Relaxed structures: Fm-3m MgO(100) on I4/mmm Ba2SnO4(001)

2 cells of MgO(100) on 1 of Ba2SnO4(001), with [010] along [010]; the film is strained by −1.0% and −1.0% in the plane and +0.8% along its normal. The learned potential PET-MAD placed the film on the substrate, for up to three pairs of terminations. DFT then relaxed up to 6 Å on each side of the interface, with the rest of the substrate held and the rest of the film rigid, and the same atoms of each slab alone.

The interface (6 Ba, 18 Mg, 30 O and 3 Sn atoms), relaxed in r2SCAN+rVV10:
57
Lattice="4.1438 0 0 0 4.1438 0 0 0 50.4" pbc="T T F"
O 4.139 0.004 6.776
Ba 2.072 2.072 6.873
O 2.069 0.001 8.817
Sn 4.14 0.001 8.815
O 4.142 2.074 8.818
Ba 2.067 2.071 10.76
O 4.143 0.005 10.884
O 2.072 2.072 13.38
Ba 0 0 13.505
O 2.072 0 15.451
O 0 2.072 15.451
Sn 2.072 2.072 15.451
Ba 0 0 17.398
O 2.072 2.072 17.522
O 0.006 4.142 20.026
Ba 2.075 2.071 20.142
O 0.005 2.07 22.085
Sn 0.005 4.142 22.098
O 2.077 4.142 22.085
Ba 2.074 2.069 24.006
O 0.008 0 24.147
Mg 0.013 0.001 26.306
O 2.085 0.002 26.628
O 0.014 2.073 26.628
Mg 2.086 2.073 26.937
O 0.014 0.001 28.874
Mg 2.086 0.001 28.859
Mg 0.014 2.073 28.859
O 2.086 2.073 28.885
Mg 0.015 0.001 30.975
O 2.086 0.002 30.983
O 0.014 2.073 30.983
Mg 2.086 2.073 31
O 0.015 0.002 33.099
Mg 2.087 0.002 33.099
Mg 0.015 2.073 33.099
O 2.087 2.073 33.099
Mg 0.015 0.002 35.207
O 2.087 0.002 35.207
O 0.015 2.073 35.207
Mg 2.087 2.073 35.207
O 0.015 0.002 37.316
Mg 2.087 0.002 37.316
Mg 0.015 2.073 37.316
O 2.087 2.073 37.316
Mg 0.014 0 39.427
O 2.085 0 39.409
O 0.014 2.072 39.409
Mg 2.086 2.072 39.427
Mg 0.014 2.071 41.532
O 2.085 2.071 41.513
O 0.013 4.143 41.513
Mg 2.085 4.143 41.532
O 0.014 2.07 43.646
Mg 2.086 2.07 43.632
Mg 0.014 4.142 43.632
O 2.086 4.142 43.646

The strained slab of Fm-3m MgO(100) alone (18 Mg and 18 O atoms), relaxed in r2SCAN+rVV10:
36
Lattice="4.1438 0 0 0 4.1438 0 0 0 30.24" pbc="T T F"
O 2.091 0.003 6.648
O 0.019 2.075 6.648
Mg 0.019 0.003 6.687
Mg 2.091 2.075 6.687
O 0.019 0.003 8.787
Mg 2.091 0.003 8.78
Mg 0.019 2.075 8.78
O 2.091 2.075 8.787
Mg 0.019 0.003 10.898
O 2.091 0.003 10.898
O 0.019 2.075 10.898
Mg 2.091 2.075 10.898
O 0.019 0.003 13.011
Mg 2.091 0.003 13.011
Mg 0.019 2.075 13.011
O 2.091 2.075 13.011
Mg 0.019 0.003 15.12
O 2.091 0.003 15.12
O 0.019 2.075 15.12
Mg 2.091 2.075 15.12
O 0.019 0.003 17.228
Mg 2.091 0.003 17.228
Mg 0.019 2.075 17.228
O 2.091 2.075 17.228
Mg 0.018 0.001 19.34
O 2.09 0.002 19.322
O 0.018 2.074 19.322
Mg 2.09 2.073 19.34
O 0.017 0.001 21.426
Mg 2.09 0.001 21.445
Mg 0.018 2.072 21.445
O 2.089 2.073 21.426
Mg 2.09 2.071 23.544
Mg 0.018 4.143 23.544
O 2.09 0 23.558
O 0.018 2.072 23.558
